Relaxed point defects in Cu2HgSnTe2Se2 (C2)

Each is one defect in a periodic cell, named by the atoms that it adds and removes. Nearby atoms may have rearranged, and its site needn't be the most stable one. Unless it was free, the lattice is the bulk crystal's, which may come from another functional.

Se in place of one Hg atom (Cu12Hg5Se13Sn6Te12, charge +2), loosely relaxed in r2SCAN+rVV10:
48
Lattice="-3.9353 9.0456 -5.3978 3.9353 9.0456 5.3978 5.3852 0 -10.7606" pbc="T T T"
Se 2.344 10.522 -13.915
Cu 2.8 5.991 -12.25
Cu 2.853 12.052 -12.202
Te 0.998 7.565 -11.343
Te 3.225 4.555 -10.21
Te 3.154 10.58 -10.137
Cu 1.336 9.004 -9.248
Se -0.45 10.517 -8.668
Se 6.151 13.557 -8.659
Se 6.225 7.534 -8.65
Sn 4.065 0.135 -8.059
Sn 4.012 12.21 -8.059
Sn 4.102 6.189 -8.039
Se 1.902 7.463 -7.515
Se 1.846 13.554 -7.492
Cu 0.095 6.012 -6.874
Cu 6.714 9.039 -6.862
Cu 0.072 12.052 -6.874
Te 4.935 4.566 -5.952
Te -1.703 7.611 -5.99
Te 4.897 10.604 -5.972
Hg 2.698 2.971 -5.383
Hg 2.698 8.965 -5.384
Hg 2.698 15.006 -5.382
Te 0.462 4.565 -4.806
Te 7.102 7.611 -4.769
Te 0.495 10.6 -4.793
Cu 5.303 6.015 -3.885
Cu -1.324 9.039 -3.896
Cu 5.325 12.052 -3.891
Se 3.494 7.464 -3.251
Se 3.555 13.556 -3.271
Sn 1.331 0.137 -2.706
Sn 1.295 6.192 -2.727
Sn 1.387 12.212 -2.704
Se -0.832 7.529 -2.112
Se 5.847 10.518 -2.096
Se -0.755 13.555 -2.104
Cu 4.063 9.002 -1.517
Te 2.242 10.576 -0.623
Te 2.176 4.558 -0.549
Se 0.007 2.903 -0.012
Hg 0.004 9.002 -0.003
Hg 0.006 15.071 -0.002
Te 4.399 7.564 0.579
Cu 2.539 12.052 1.439
Cu 2.593 5.997 1.494
Se 3.047 10.519 3.151

Te in place of one Cu atom (Cu11Hg6Se12Sn6Te13, charge +3), relaxed in r2SCAN+rVV10:
48
Lattice="-3.9353 9.0456 -5.3978 3.9353 9.0456 5.3978 5.3852 0 -10.7606" pbc="T T T"
Cu 2.735 5.914 -12.273
Cu 2.81 12.162 -12.069
Te 1.056 7.653 -11.462
Hg 5.391 8.921 -10.701
Te 3.07 4.52 -10.174
Te 3.186 10.555 -10.131
Cu 1.335 9.005 -9.302
Se -0.419 10.518 -8.717
Se 6.198 13.522 -8.695
Se 5.634 2.198 -8.609
Se 6.226 7.499 -8.599
Sn 3.957 0.232 -8.099
Sn 4.098 6.104 -8.12
Sn -2.515 9.108 -8.106
Sn 4.071 12.182 -8.078
Se 1.891 7.408 -7.607
Se 1.911 13.513 -7.466
Cu 0.211 5.829 -6.935
Cu 0.122 12.014 -6.942
Cu 6.681 8.991 -6.782
Te -1.501 7.519 -6.063
Te 4.896 4.689 -5.853
Te 4.856 10.575 -5.933
Hg 2.766 2.941 -5.462
Hg 2.809 8.706 -5.523
Hg 2.763 15.116 -5.484
Te 0.555 10.553 -4.851
Te 0.489 4.451 -4.8
Te 7.185 7.546 -4.746
Cu 5.33 6.077 -3.766
Cu 5.221 12.007 -3.831
Se 3.459 13.544 -3.365
Se 3.537 7.557 -3.229
Te -1.594 9.578 -3.249
Sn 1.503 6.043 -2.764
Sn 1.331 12.218 -2.698
Se -0.792 13.569 -2.08
Se 5.713 10.511 -2.049
Se -0.642 7.189 -1.895
Cu 3.961 9.026 -1.394
Hg -0.121 3.211 -0.553
Te 2.28 4.54 -0.565
Te 2.149 10.6 -0.603
Hg 0.162 15.111 -0.055
Te 4.427 7.536 0.604
Cu 2.601 6.006 1.539
Cu 2.555 11.98 1.508
Se 3.098 10.38 3.202

Te in place of one Cu atom (Cu11Hg6Se12Sn6Te13, charge +1), loosely relaxed in r2SCAN+rVV10:
48
Lattice="-3.9353 9.0456 -5.3978 3.9353 9.0456 5.3978 5.3852 0 -10.7606" pbc="T T T"
Cu 2.79 5.921 -12.282
Cu 2.861 12.198 -12.042
Te 1.101 7.697 -11.534
Hg 5.465 9.079 -10.509
Te 3.074 4.53 -10.178
Te 3.153 10.595 -10.088
Cu 1.313 8.974 -9.331
Se -0.443 10.507 -8.759
Se 6.207 13.525 -8.685
Se 5.665 2.228 -8.628
Se 6.257 7.418 -8.588
Sn 3.973 0.301 -8.14
Sn 4.075 6.107 -8.1
Sn 4.064 12.219 -8.046
Se 1.837 7.371 -7.633
Se 1.898 13.477 -7.389
Cu 0.026 5.88 -7.009
Cu 0.093 11.92 -6.912
Cu 6.687 8.917 -6.778
Te -1.571 7.616 -6.115
Te 4.866 10.527 -5.977
Te 4.892 4.684 -5.836
Hg 2.766 8.728 -5.572
Hg 2.685 3.027 -5.443
Hg 2.843 15.142 -5.426
Te 0.424 4.554 -4.827
Te 0.45 10.435 -4.806
Te 7.189 7.529 -4.711
Cu 5.253 11.945 -3.908
Cu 5.349 6.012 -3.717
Se 3.465 13.466 -3.4
Se 3.563 7.555 -3.279
Te -1.586 9.531 -2.977
Sn 1.378 0.086 -2.77
Sn 1.505 6.096 -2.778
Sn 1.307 12.186 -2.744
Se 5.733 10.527 -2.061
Se -0.762 13.591 -2.095
Se -0.547 7.189 -1.712
Cu 3.982 9.014 -1.451
Te 2.29 4.509 -0.638
Te 2.21 10.623 -0.629
Hg -0.11 3.162 -0.528
Hg 0.184 15.13 -0.039
Te 4.439 7.522 0.542
Cu 2.633 5.952 1.446
Cu 2.58 12.002 1.487
Se 3.071 10.374 3.171

Te in place of one Hg atom (Cu12Hg5Se12Sn6Te13, charge +2), relaxed in r2SCAN+rVV10:
48
Lattice="-3.9353 9.0456 -5.3978 3.9353 9.0456 5.3978 5.3852 0 -10.7606" pbc="T T T"
Se 2.388 10.493 -13.654
Sn 0.163 9.133 -13.352
Cu 2.841 5.999 -12.198
Cu 2.939 12.192 -12.06
Te 1.012 7.508 -11.234
Te 5.382 2.265 -10.754
Te 3.283 4.492 -10.214
Te 3.201 10.602 -10.092
Cu 1.346 9.061 -9.218
Se -0.474 10.521 -8.674
Se 6.207 7.521 -8.629
Se 6.115 13.611 -8.625
Sn 4.092 6.152 -8.062
Sn 4.016 12.209 -8.008
Se 1.914 7.482 -7.526
Se 1.849 13.581 -7.529
Cu 0.094 6.081 -6.867
Cu 6.709 9.083 -6.88
Cu 0.057 12.112 -6.912
Te -1.729 7.664 -5.992
Te 4.922 4.595 -5.93
Te 4.908 10.618 -5.906
Hg 2.696 2.973 -5.381
Hg 2.695 8.963 -5.382
Hg 2.696 14.972 -5.379
Te 0.488 10.623 -4.853
Te 0.471 4.596 -4.834
Te 7.13 7.666 -4.771
Cu 5.311 6.078 -3.899
Cu -1.31 9.085 -3.884
Cu 5.334 12.115 -3.849
Se 3.487 7.477 -3.246
Se 3.54 13.581 -3.232
Sn 1.376 12.206 -2.756
Sn 1.304 6.153 -2.705
Se -0.813 7.522 -2.134
Se 5.875 10.523 -2.093
Se -0.722 13.609 -2.136
Cu 4.059 9.057 -1.557
Te 2.203 10.599 -0.669
Te 2.108 4.491 -0.549
Hg 0.006 8.969 -0.001
Hg 0.007 15.076 -0.001
Te 4.38 7.512 0.47
Cu 2.456 12.191 1.305
Cu 2.553 5.996 1.436
Sn 5.237 9.133 2.591
Se 3.012 10.494 2.896

Te in place of one Hg atom (Cu12Hg5Se12Sn6Te13, charge +1, atomic moments summing to 0.7 μB), relaxed in r2SCAN+rVV10:
48
Lattice="-3.9353 9.0456 -5.3978 3.9353 9.0456 5.3978 5.3852 0 -10.7606" pbc="T T T"
Se 2.418 10.478 -13.61
Sn 0.177 9.122 -13.376
Cu 2.885 5.975 -12.205
Cu 2.941 12.228 -12.059
Te 1.019 7.466 -11.266
Te 5.19 2.093 -10.617
Te 3.324 4.434 -10.227
Te 3.205 10.62 -10.097
Cu 1.339 9.055 -9.288
Se 6.189 7.509 -8.654
Se -0.457 10.535 -8.684
Se 6.116 13.624 -8.642
Sn 4.084 6.134 -8.091
Sn 4.019 12.23 -8.008
Se 1.932 7.505 -7.56
Se 1.833 13.562 -7.524
Cu 0.11 6.118 -6.869
Cu 6.688 9.034 -6.884
Cu 0.019 12.111 -6.907
Te -1.731 7.69 -5.998
Te 4.915 4.614 -5.928
Te 4.915 10.616 -5.922
Hg 2.684 2.983 -5.39
Hg 2.685 8.981 -5.408
Hg 2.693 14.955 -5.38
Te 0.479 10.632 -4.85
Te 0.48 4.633 -4.825
Te 7.104 7.627 -4.766
Cu 5.276 6.077 -3.868
Cu -1.288 9.071 -3.864
Cu 5.341 12.113 -3.857
Se 3.494 7.556 -3.251
Se 3.553 13.585 -3.217
Sn 1.388 12.214 -2.756
Sn 1.375 6.163 -2.68
Se -0.715 13.618 -2.159
Se -0.771 7.505 -2.13
Se 5.888 10.522 -2.103
Cu 4.075 9.071 -1.483
Te 2.08 4.505 -0.583
Te 2.215 10.624 -0.647
Hg 0.011 8.995 -0.017
Hg 0.007 15.09 -0.025
Te 4.387 7.503 0.508
Cu 2.478 12.212 1.334
Cu 2.527 5.99 1.413
Sn 5.24 9.168 2.578
Se 2.996 10.481 2.911

Cu in place of one Se atom (Cu13Hg6Se11Sn6Te12, charge +1), relaxed in r2SCAN+rVV10:
48
Lattice="-3.9353 9.0456 -5.3978 3.9353 9.0456 5.3978 5.3852 0 -10.7606" pbc="T T T"
Cu 2.829 10.655 -13.989
Cu 2.697 5.977 -12.269
Cu 2.938 12.26 -12.029
Te 0.954 7.67 -11.516
Hg 5.245 15.033 -10.715
Hg 5.377 2.755 -10.435
Te 3.162 4.545 -10.186
Te 3.129 10.538 -10.205
Cu 1.254 8.983 -9.355
Se -0.471 10.525 -8.657
Se 6.154 13.505 -8.666
Se 6.186 7.523 -8.621
Sn 4.393 0.448 -8.268
Sn 4.009 6.193 -8.104
Sn 3.994 12.184 -8.084
Se 1.837 7.519 -7.541
Se 1.866 13.558 -7.483
Cu 0.096 5.997 -6.876
Cu 0.07 12.082 -6.9
Cu 6.715 9.001 -6.797
Te 4.849 4.591 -5.98
Te -1.796 7.528 -6.021
Te 4.85 10.579 -5.966
Hg 2.624 2.901 -5.413
Hg 2.631 8.948 -5.38
Hg 2.731 15.069 -5.392
Te 0.448 4.562 -4.795
Te 0.366 10.633 -4.777
Te 7.083 7.657 -4.659
Cu -1.08 8.777 -3.96
Cu 5.259 5.991 -3.878
Cu 5.276 12.017 -3.868
Se 3.481 7.495 -3.256
Se 3.499 13.547 -3.284
Sn 1.276 0.185 -2.674
Sn 1.325 6.137 -2.679
Sn 1.358 12.21 -2.671
Se 5.953 10.491 -2.162
Se -0.797 13.606 -2.209
Se -0.844 7.457 -2.053
Cu 4.12 9.027 -1.534
Te 2.119 4.499 -0.573
Te 2.262 10.572 -0.611
Hg 0.037 8.988 0.026
Te 4.417 7.608 0.578
Cu 2.562 6.056 1.384
Cu 2.573 12.01 1.504
Se 3.08 10.561 3.361

Cu in place of one Se atom (Cu13Hg6Se11Sn6Te12, charge -1), loosely relaxed in r2SCAN+rVV10:
48
Lattice="-3.9353 9.0456 -5.3978 3.9353 9.0456 5.3978 5.3852 0 -10.7606" pbc="T T T"
Cu 2.827 5.939 -12.211
Cu 2.891 12.28 -12.197
Te 0.94 7.604 -11.574
Hg 5.307 8.987 -10.766
Hg 5.384 15.215 -10.508
Te 3.061 10.617 -10.276
Te 3.432 4.357 -10.23
Cu 1.203 9.017 -9.456
Hg 5.808 2.263 -9.201
Se 6.139 7.496 -8.683
Se -0.526 10.535 -8.707
Se 6.181 13.507 -8.639
Sn 3.968 0.317 -8.313
Sn 3.962 6.122 -8.214
Sn 3.956 12.236 -8.144
Se 1.851 7.554 -7.636
Se 1.795 13.554 -7.521
Cu 0.088 6.092 -6.889
Cu 6.737 9.071 -6.946
Cu -0.058 12.116 -6.936
Te 4.766 4.521 -6.057
Te -1.753 7.703 -6.018
Te 4.883 10.646 -6.038
Hg 2.535 2.855 -5.495
Hg 2.902 8.755 -5.486
Hg 2.666 15.133 -5.481
Te 6.933 7.54 -4.874
Te 0.73 10.691 -4.907
Te 0.406 4.605 -4.826
Cu 5.201 5.925 -3.951
Cu -1.081 9.115 -4.003
Cu 5.327 12.11 -3.95
Se 3.417 7.424 -3.263
Cu -1.08 11.512 -3.27
Se 3.6 13.676 -3.339
Sn 1.526 12.288 -2.687
Sn 1.266 6.095 -2.634
Se -0.867 7.56 -2.182
Se 5.62 10.47 -2.19
Se -0.653 13.701 -2.126
Cu 3.931 8.945 -1.481
Te 1.914 4.385 -0.58
Te 2.165 10.58 -0.58
Te 4.316 7.549 0.605
Cu 2.482 5.931 1.366
Cu 2.597 11.986 1.524
Sn 5.118 9.281 2.673
Se 3.116 10.652 3.443

Cu in place of one Se atom (Cu13Hg6Se11Sn6Te12, charge -3), loosely relaxed in r2SCAN+rVV10:
48
Lattice="-3.9353 9.0456 -5.3978 3.9353 9.0456 5.3978 5.3852 0 -10.7606" pbc="T T T"
Cu 2.54 10.324 -13.29
Cu 2.919 5.998 -12.099
Cu 3.074 12.535 -12.119
Te 0.801 7.336 -11.428
Te 2.889 10.398 -10.823
Hg 5.307 9.042 -10.699
Hg 5.387 15.073 -10.416
Te 3.489 4.384 -10.165
Cu 1.144 8.931 -9.481
Se -0.473 10.51 -8.654
Se 6.128 7.589 -8.6
Se 6.276 13.537 -8.492
Sn 3.998 12.059 -8.337
Sn 3.975 6.17 -8.148
Sn 4.109 0.319 -8.018
Se 1.867 7.603 -7.584
Se 1.806 13.493 -7.563
Cu 0.124 6.08 -6.878
Cu -0.017 12.109 -6.901
Cu 6.783 9.084 -6.803
Te 4.841 4.597 -6.002
Te -1.76 7.613 -6.035
Te 4.966 10.702 -5.953
Hg 2.663 2.823 -5.475
Hg 2.828 9.031 -5.461
Hg 2.565 14.841 -5.442
Te 0.518 4.598 -4.828
Te 0.58 10.689 -4.842
Te 7.079 7.625 -4.706
Cu -1.282 9.164 -4.073
Cu 5.253 6.003 -3.897
Cu 5.371 12.17 -3.893
Se 3.428 7.501 -3.313
Se 3.511 13.572 -3.236
Sn 1.256 6.21 -2.687
Sn 1.358 12.25 -2.654
Se -0.876 7.637 -2.218
Se -0.625 13.866 -2.162
Se 5.665 10.505 -2.143
Cu 3.933 8.99 -1.512
Te 2.008 4.546 -0.622
Te 2.168 10.608 -0.546
Hg 0.656 2.074 0.536
Te 4.353 7.569 0.543
Cu 2.441 6.081 1.356
Cu 2.639 12.067 1.515
Sn 5.194 9.19 2.64
Se 3.175 10.609 3.366

Cu in place of one Te atom (Cu13Hg6Se12Sn6Te11, charge +1), relaxed in r2SCAN+rVV10:
48
Lattice="-3.9353 9.0456 -5.3978 3.9353 9.0456 5.3978 5.3852 0 -10.7606" pbc="T T T"
Se 2.105 10.474 -14.138
Cu 2.865 11.878 -12.404
Cu 2.823 6.032 -12.235
Te 0.962 7.572 -11.37
Hg 5.26 3.06 -10.81
Hg 5.268 8.973 -10.709
Te 3.021 10.684 -10.184
Te 3.148 4.655 -10.038
Cu 1.295 8.964 -9.217
Se -0.449 10.548 -8.72
Se 6.116 7.479 -8.636
Se 6.272 13.562 -8.642
Sn 4.086 12.245 -8.104
Sn 4.199 5.885 -7.693
Se 1.994 7.401 -7.491
Se 1.863 13.508 -7.534
Cu 6.701 9.037 -6.932
Cu 0.055 12.008 -6.903
Cu 0.141 5.993 -6.842
Te -1.705 7.584 -6.014
Te 4.9 10.629 -5.989
Cu 5.404 4.561 -5.808
Hg 3.172 3.314 -5.488
Hg 2.644 9.03 -5.502
Hg 2.706 14.985 -5.355
Te 7.027 7.51 -4.878
Te 0.614 4.489 -4.821
Te 0.434 10.621 -4.795
Cu -1.402 9.06 -3.936
Cu 5.296 12.038 -3.869
Cu 5.266 6.079 -3.738
Se 3.458 7.571 -3.313
Se 3.468 13.519 -3.231
Sn 1.341 0.157 -2.719
Sn 1.323 6.187 -2.71
Sn 7.837 9.117 -2.678
Sn 1.279 12.214 -2.666
Se -0.822 7.544 -2.152
Se -0.939 13.584 -2.117
Se 5.843 10.615 -2.004
Cu 4.067 9.042 -1.47
Te 2.194 4.569 -0.615
Te 2.161 10.547 -0.601
Hg 0.027 15.028 0.014
Te 4.405 7.567 0.595
Cu 2.627 12.01 1.432
Cu 2.539 6.05 1.452
Se 3.118 10.525 3.265

Cu in place of one Te atom (Cu13Hg6Se12Sn6Te11, charge -1), loosely relaxed in r2SCAN+rVV10:
48
Lattice="-3.9353 9.0456 -5.3978 3.9353 9.0456 5.3978 5.3852 0 -10.7606" pbc="T T T"
Se 2.274 10.54 -14.099
Cu 2.844 11.896 -12.284
Cu 2.846 6.056 -12.225
Te 0.977 7.609 -11.42
Hg 5.316 2.996 -10.756
Hg 5.332 9.058 -10.77
Te 3.247 4.686 -10.086
Te 3.055 10.667 -10.141
Cu 1.346 8.949 -9.273
Se 5.959 7.491 -8.721
Se -0.386 10.517 -8.636
Se 6.307 13.554 -8.618
Sn 4.091 12.28 -8.098
Sn 4.151 5.814 -7.624
Se 2.019 7.431 -7.549
Se 1.898 13.561 -7.485
Cu 6.675 9.012 -7.019
Cu 0.194 6.01 -6.926
Cu 0.141 12.032 -6.846
Cu 6.019 5.113 -5.983
Te -1.621 7.612 -6.037
Te 4.949 10.623 -6.028
Hg 2.657 9.039 -5.56
Hg 2.588 2.738 -5.341
Hg 2.743 15.062 -5.261
Te 7.007 7.407 -5.012
Te 0.568 4.601 -4.811
Te 0.55 10.672 -4.735
Cu -1.292 9.093 -3.956
Cu 5.393 12.077 -3.971
Cu 5.295 6.1 -3.698
Se 3.466 7.572 -3.342
Se 3.625 13.52 -3.277
Sn 7.928 9.141 -2.828
Sn 1.329 0.132 -2.721
Sn 1.355 6.218 -2.665
Sn 1.248 12.495 -2.628
Se -0.81 7.565 -2.175
Se 5.776 10.576 -2.163
Se -1.212 13.779 -1.946
Cu 4.055 9.027 -1.492
Te 2.183 10.614 -0.665
Te 2.237 4.563 -0.607
Hg 0.144 15.091 0.087
Te 4.363 7.561 0.598
Cu 2.667 12.015 1.433
Cu 2.428 6.062 1.467
Se 3.127 10.516 3.264

Cu in place of one Te atom (Cu13Hg6Se12Sn6Te11, charge -3), relaxed in r2SCAN+rVV10:
48
Lattice="-3.9353 9.0456 -5.3978 3.9353 9.0456 5.3978 5.3852 0 -10.7606" pbc="T T T"
Se 2.089 10.391 -14.136
Se 3.757 13.793 -12.715
Cu 2.803 5.954 -12.273
Cu 2.66 11.765 -12.32
Te 0.952 7.537 -11.422
Te 3.227 4.588 -10.149
Te 2.992 10.619 -10.136
Cu 1.222 8.948 -9.276
Se 5.977 7.666 -8.884
Se -0.516 10.53 -8.749
Se 6.277 13.473 -8.684
Sn 4.049 12.229 -8.077
Sn 4.162 6.007 -7.831
Se 1.916 7.459 -7.547
Se 1.895 13.502 -7.344
Cu 6.652 8.922 -6.966
Cu 0.095 11.895 -6.87
Cu 0.24 5.874 -6.813
Cu 5.744 5.048 -6
Te -1.684 7.457 -6.046
Te 4.908 10.545 -6.006
Hg 2.536 9.053 -5.502
Hg 2.75 14.953 -5.13
Hg 3.709 3.966 -4.941
Te 6.954 7.366 -4.893
Te 0.681 4.408 -4.759
Te 0.431 10.656 -4.647
Cu -1.42 8.985 -3.992
Cu 5.471 11.876 -3.891
Cu 5.152 5.913 -3.721
Se 3.435 7.547 -3.287
Se 3.749 13.417 -3.241
Sn 1.363 0.1 -2.72
Sn 1.293 6.167 -2.707
Sn 7.759 9.064 -2.721
Sn 1.245 12.66 -2.607
Se -0.86 7.516 -2.169
Se 5.898 10.608 -1.933
Cu 4.133 9.033 -1.495
Te 2.225 10.634 -0.751
Te 2.26 4.554 -0.624
Hg -0.075 9.234 -0.176
Hg -0.018 2.982 -0.064
Hg 0.041 14.884 -0.085
Te 4.374 7.508 0.613
Cu 2.334 6.086 1.434
Cu 2.662 11.908 1.416
Se 3.124 10.432 3.283

Cu in place of one Sn atom (Cu13Hg6Se12Sn5Te12, charge -3), loosely relaxed in r2SCAN+rVV10:
48
Lattice="-3.9353 9.0456 -5.3978 3.9353 9.0456 5.3978 5.3852 0 -10.7606" pbc="T T T"
Se 2.144 10.415 -13.938
Cu 2.781 11.995 -12.277
Cu 2.732 6.065 -12.224
Te 0.926 7.738 -11.556
Hg 5.374 8.981 -10.735
Hg 5.237 15.125 -10.727
Hg 5.395 2.835 -10.54
Te 3.168 4.568 -10.184
Te 3.14 10.594 -10.148
Cu 1.271 8.987 -9.367
Se -0.452 10.553 -8.682
Se 6.202 7.517 -8.6
Se 6.219 13.575 -8.645
Cu 4.04 0.205 -8.07
Sn 4.04 6.156 -8.07
Sn 4.04 12.249 -8.069
Se 1.877 7.516 -7.539
Se 1.86 13.573 -7.494
Cu 0.115 5.985 -6.866
Cu 0.103 12.034 -6.867
Cu 6.807 8.988 -6.772
Te 4.915 4.568 -5.956
Te -1.711 7.579 -5.998
Te 4.941 10.596 -5.987
Hg 2.686 2.841 -5.604
Hg 2.703 8.982 -5.407
Hg 2.845 15.12 -5.412
Te 0.518 4.556 -4.772
Te 0.47 10.586 -4.775
Te 7.153 7.737 -4.583
Cu 5.348 6.064 -3.912
Cu -1.431 9.046 -3.894
Cu 5.315 11.993 -3.852
Se 3.516 7.522 -3.255
Se 3.507 13.529 -3.273
Sn 1.347 0.162 -2.691
Sn 1.347 6.203 -2.689
Sn 1.348 12.226 -2.689
Se 5.934 10.408 -2.195
Se -0.824 7.523 -2.126
Se -0.809 13.533 -2.105
Cu 4.122 9.039 -1.483
Te 2.175 4.555 -0.607
Te 2.223 10.583 -0.604
Te 4.408 7.575 0.62
Cu 2.578 5.986 1.487
Cu 2.59 12.035 1.485
Se 3.146 10.554 3.299

Cu in place of one Sn atom (Cu13Hg6Se12Sn5Te12, charge -2, atomic moments summing to 0.8 μB), loosely relaxed in r2SCAN+rVV10:
48
Lattice="-3.9353 9.0456 -5.3978 3.9353 9.0456 5.3978 5.3852 0 -10.7606" pbc="T T T"
Se 2.134 10.429 -13.915
Cu 2.794 12.015 -12.275
Cu 2.738 6.06 -12.219
Te 0.936 7.736 -11.549
Hg 5.385 8.977 -10.734
Hg 5.233 15.107 -10.705
Hg 5.394 2.836 -10.539
Te 3.172 4.563 -10.181
Te 3.157 10.597 -10.151
Cu 1.294 8.998 -9.354
Se -0.456 10.546 -8.688
Se 6.204 7.512 -8.605
Se 6.221 13.568 -8.639
Cu 4.042 0.184 -8.069
Sn 4.04 6.155 -8.07
Sn 4.04 12.237 -8.07
Se 1.875 7.511 -7.535
Se 1.858 13.566 -7.5
Cu 0.102 5.996 -6.86
Cu 0.092 12.037 -6.871
Cu 6.784 8.998 -6.784
Te 4.909 4.563 -5.958
Te -1.733 7.579 -5.982
Te 4.923 10.598 -5.987
Hg 2.687 2.838 -5.604
Hg 2.695 8.977 -5.407
Hg 2.848 15.105 -5.434
Te 0.527 4.549 -4.782
Te 0.456 10.583 -4.777
Te 7.143 7.737 -4.588
Cu 5.342 6.059 -3.918
Cu -1.434 9.055 -3.879
Cu 5.293 12.014 -3.86
Se 3.52 7.521 -3.259
Se 3.498 13.547 -3.278
Sn 1.347 0.152 -2.691
Sn 1.347 6.193 -2.689
Sn 1.348 12.219 -2.689
Se 5.946 10.425 -2.222
Se -0.827 7.522 -2.121
Se -0.801 13.549 -2.101
Cu 4.128 9.052 -1.498
Te 2.167 4.549 -0.596
Te 2.239 10.583 -0.601
Te 4.429 7.577 0.603
Cu 2.593 5.998 1.482
Cu 2.601 12.038 1.492
Se 3.149 10.545 3.308

Hg in place of one Se atom (Cu12Hg7Se11Sn6Te12, charge +2), relaxed in r2SCAN+rVV10:
48
Lattice="-3.9353 9.0456 -5.3978 3.9353 9.0456 5.3978 5.3852 0 -10.7606" pbc="T T T"
Hg 2.703 10.759 -14.115
Cu 2.712 5.994 -12.243
Cu 3.021 12.323 -11.934
Te 0.932 7.648 -11.476
Hg 5.392 8.967 -10.734
Hg 5.314 15.049 -10.675
Te 3.157 10.555 -10.158
Te 3.086 4.568 -10.132
Cu 1.284 8.996 -9.343
Se -0.45 10.515 -8.67
Se 6.197 7.511 -8.635
Se 6.178 13.515 -8.639
Sn 4.081 0.3 -8.191
Sn 4.033 6.193 -8.076
Sn 4.032 12.183 -8.053
Se 1.855 7.515 -7.54
Se 1.889 13.535 -7.462
Cu 0.109 6.009 -6.86
Cu 0.092 12.046 -6.92
Cu 6.695 8.952 -6.79
Te 4.845 4.538 -5.985
Te -1.758 7.553 -5.983
Te 4.917 10.594 -5.944
Hg 2.605 2.892 -5.377
Hg 2.747 8.912 -5.42
Hg 2.737 15.025 -5.374
Te 0.445 4.558 -4.783
Te 0.535 10.618 -4.834
Te 7.022 7.537 -4.703
Cu -0.945 8.807 -3.962
Cu 5.202 5.911 -3.864
Cu 5.222 12.01 -3.826
Se 3.496 7.491 -3.255
Se 3.49 13.565 -3.254
Sn 1.33 0.149 -2.68
Sn 1.342 6.152 -2.696
Sn 1.367 12.2 -2.679
Se -0.735 13.646 -2.174
Se -0.825 7.457 -2.055
Se 5.77 10.495 -2.089
Cu 3.98 9.012 -1.483
Te 2.23 4.556 -0.579
Te 2.197 10.589 -0.583
Hg -0.116 3.105 -0.207
Te 4.452 7.596 0.582
Cu 2.598 6.076 1.426
Cu 2.575 12.014 1.506
Se 3.065 10.47 3.285

Hg in place of one Se atom (Cu12Hg7Se11Sn6Te12, charge -2), loosely relaxed in r2SCAN+rVV10:
48
Lattice="-3.9353 9.0456 -5.3978 3.9353 9.0456 5.3978 5.3852 0 -10.7606" pbc="T T T"
Hg 3.111 10.574 -13.594
Cu 2.727 6.056 -12.211
Cu 3.1 12.498 -11.838
Te 0.859 7.655 -11.519
Hg 5.342 9.004 -10.718
Hg 5.357 15.144 -10.512
Hg 5.364 2.321 -10.401
Te 3.235 4.527 -10.225
Te 3.12 10.638 -10.141
Cu 1.256 9.005 -9.397
Se 6.127 7.464 -8.66
Se -0.487 10.517 -8.671
Se 6.19 13.534 -8.575
Sn 4.135 0.571 -8.246
Sn 3.953 6.146 -8.135
Sn 3.985 12.226 -7.997
Se 1.836 7.55 -7.565
Se 1.785 13.558 -7.491
Cu 0.079 6.036 -6.901
Cu 6.737 8.941 -6.883
Cu -0.024 12.091 -6.908
Te 4.804 4.546 -5.992
Te -1.747 7.615 -6.021
Te 4.976 10.587 -5.965
Hg 2.594 2.808 -5.46
Hg 2.809 8.899 -5.444
Hg 2.713 15.082 -5.437
Te 0.649 10.659 -4.9
Te 0.466 4.592 -4.822
Te 7.044 7.63 -4.714
Cu -0.766 8.795 -4.022
Cu 5.27 5.98 -3.905
Cu 5.263 12.121 -3.925
Se 3.474 7.461 -3.292
Se 3.47 13.594 -3.297
Sn 1.35 12.239 -2.69
Sn 1.365 6.082 -2.638
Se 5.637 10.534 -2.163
Se -0.778 7.462 -2.093
Se -0.666 13.792 -2.115
Cu 3.967 8.964 -1.513
Te 1.967 4.381 -0.565
Te 2.161 10.58 -0.601
Te 4.327 7.541 0.554
Cu 2.489 5.95 1.352
Cu 2.565 12.067 1.441
Sn 5.19 9.193 2.64
Se 3.037 10.496 3.175

Hg in place of one Se atom (Cu12Hg7Se11Sn6Te12, charge +1, atomic moments summing to 0.8 μB), relaxed in r2SCAN+rVV10:
48
Lattice="-3.9353 9.0456 -5.3978 3.9353 9.0456 5.3978 5.3852 0 -10.7606" pbc="T T T"
Hg 2.813 10.817 -14.103
Cu 2.713 5.994 -12.245
Cu 3.042 12.328 -11.923
Te 0.928 7.658 -11.505
Hg 5.361 8.969 -10.722
Hg 5.315 15.101 -10.643
Te 3.094 4.562 -10.137
Te 3.124 10.555 -10.144
Cu 1.259 8.963 -9.349
Se -0.449 10.515 -8.669
Se 6.174 7.507 -8.626
Se 6.181 13.52 -8.643
Sn 4.092 0.392 -8.226
Sn 4.024 6.174 -8.064
Sn 4.029 12.195 -8.058
Se 1.852 7.502 -7.535
Se 1.889 13.537 -7.465
Cu 0.098 5.997 -6.856
Cu 0.095 12.041 -6.912
Cu 6.699 8.951 -6.79
Te 4.836 4.502 -5.985
Te -1.742 7.573 -5.98
Te 4.934 10.607 -5.955
Hg 2.595 2.852 -5.423
Hg 2.783 8.904 -5.436
Hg 2.74 15.06 -5.386
Te 0.448 4.548 -4.783
Te 0.603 10.623 -4.84
Te 7.009 7.551 -4.693
Cu -0.893 8.825 -3.971
Cu 5.215 5.905 -3.882
Cu 5.218 12.015 -3.833
Se 3.485 7.465 -3.273
Se 3.483 13.569 -3.26
Sn 1.332 0.15 -2.686
Sn 1.33 6.154 -2.705
Sn 1.368 12.211 -2.666
Se -0.83 7.463 -2.066
Se 5.698 10.464 -2.098
Se -0.711 13.676 -2.133
Cu 3.948 8.959 -1.476
Te 2.228 4.558 -0.594
Te 2.179 10.569 -0.574
Hg -0.099 3.075 -0.168
Te 4.413 7.575 0.609
Cu 2.554 6.044 1.444
Cu 2.572 12.009 1.505
Se 3.069 10.471 3.287
